Relaxed point defects in FeCo (Pm-3m)

Each is one defect in a periodic cell, named by the atoms that it adds and removes. Nearby atoms may have rearranged, and its site needn't be the most stable one. Unless it was free, the lattice is the bulk crystal's, which may come from another functional.

V in place of one Fe atom (Co32Fe31V, net moment 148.7 μB), relaxed in r2SCAN:
64
Lattice="5.6761 -5.6761 -5.6761 5.6761 5.6761 -5.6761 5.6761 5.6761 5.6761" pbc="T T T"
Fe 8.512 0 -8.512
Co 7.095 -1.419 -7.095
Co 7.095 1.419 -7.095
Co 9.933 1.419 -7.095
Fe 5.676 -2.836 -5.676
Fe 5.676 0 -5.676
Fe 8.514 0 -5.676
Fe 5.676 2.836 -5.676
Fe 8.516 2.836 -5.676
Fe 11.352 2.838 -5.676
Co 4.252 -4.252 -4.252
Co 4.257 -1.419 -4.257
Co 7.095 -1.419 -4.257
Co 4.257 1.419 -4.257
Co 7.095 1.419 -4.257
Co 9.933 1.419 -4.257
Co 4.252 4.252 -4.252
Co 7.1 4.252 -4.252
Co 9.933 4.257 -4.257
Co 12.771 4.257 -4.257
Fe 2.838 -2.838 -2.838
Fe 5.676 -2.836 -2.836
Fe 2.84 0 -2.84
Fe 5.676 0 -2.838
Fe 8.512 0 -2.84
Fe 2.838 2.838 -2.838
Fe 5.676 2.836 -2.836
Fe 8.514 2.838 -2.838
Fe 11.352 2.84 -2.84
Fe 5.676 5.676 -2.836
Fe 8.516 5.676 -2.836
Fe 11.352 5.676 -2.838
Co 1.424 -1.424 -1.424
Co 4.257 -1.419 -1.419
Co 7.095 -1.419 -1.419
Co 1.424 1.424 -1.424
Co 4.257 1.419 -1.419
Co 7.095 1.419 -1.419
Co 9.929 1.424 -1.424
Co 4.257 4.257 -1.419
Co 7.095 4.257 -1.419
Co 9.933 4.257 -1.419
Co 7.095 7.095 -1.419
Co 9.933 7.095 -1.419
V 0 0 0
Fe 2.84 0 0
Fe 5.676 0 0
Fe 8.512 0 0
Fe 2.84 2.84 0
Fe 5.676 2.838 0
Fe 8.512 2.84 0
Fe 5.676 5.676 0
Fe 8.514 5.676 0
Fe 8.512 8.512 0
Co 1.424 1.424 1.424
Co 4.257 1.419 1.419
Co 7.095 1.419 1.419
Co 4.257 4.257 1.419
Co 7.095 4.257 1.419
Co 7.095 7.095 1.419
Fe 2.838 2.838 2.838
Fe 5.676 2.836 2.836
Fe 5.676 5.676 2.836
Co 4.252 4.252 4.252

V in place of one Co atom (Co31Fe32V, net moment 147.9 μB), relaxed in r2SCAN:
64
Lattice="5.6761 -5.6761 -5.6761 5.6761 5.6761 -5.6761 5.6761 5.6761 5.6761" pbc="T T T"
Co 7.095 1.419 -7.095
Co 9.93 1.419 -7.092
Fe 5.677 0 -5.675
Fe 8.513 0 -5.675
Fe 5.677 2.838 -5.675
Fe 8.513 2.838 -5.675
Fe 11.353 2.837 -5.676
Co 7.095 -1.415 -4.257
Co 4.257 1.419 -4.257
Co 7.095 1.419 -4.257
Co 9.933 1.419 -4.257
Co 7.095 4.253 -4.257
Co 9.936 4.254 -4.257
Co 12.771 4.257 -4.257
Fe 5.661 -2.823 -2.823
Fe 5.677 0 -2.839
Fe 8.513 0 -2.839
Fe 5.677 2.838 -2.839
Fe 8.513 2.838 -2.839
Fe 11.353 2.837 -2.838
Fe 5.661 5.661 -2.823
Fe 8.529 5.661 -2.823
Fe 11.353 5.677 -2.839
Fe 14.19 5.677 -2.839
Co 4.257 -1.419 -1.419
Co 7.095 -1.416 -1.416
Co 4.26 1.419 -1.422
Co 7.095 1.419 -1.419
Co 9.93 1.419 -1.422
Co 4.257 4.257 -1.419
Co 7.095 4.254 -1.416
Co 9.933 4.257 -1.419
Co 12.771 4.26 -1.422
Co 7.095 7.095 -1.415
Co 9.936 7.095 -1.416
Fe 2.853 -0.015 -0.015
Fe 5.677 0.001 0.001
Fe 8.514 0.001 0.001
Fe 5.677 2.837 0.001
Fe 8.514 2.837 0.001
Fe 2.853 2.853 -0.015
Fe 11.337 2.853 -0.015
Fe 5.677 5.677 0
Fe 8.513 5.677 0
Fe 8.513 8.513 0
V 1.419 1.419 1.419
Co 4.261 1.419 1.419
Co 7.095 1.419 1.419
Co 9.929 1.419 1.419
Co 4.26 4.26 1.419
Co 7.095 4.257 1.419
Co 9.93 4.26 1.419
Co 7.095 7.095 1.419
Co 9.93 9.93 1.419
Fe 5.677 2.837 2.837
Fe 8.514 2.837 2.837
Fe 5.677 5.677 2.838
Fe 8.513 5.677 2.838
Fe 8.513 8.513 2.838
Fe 2.853 2.853 2.853
Co 4.257 4.257 4.257
Co 7.095 4.254 4.254
Co 7.095 7.095 4.253
Fe 5.661 5.661 5.661
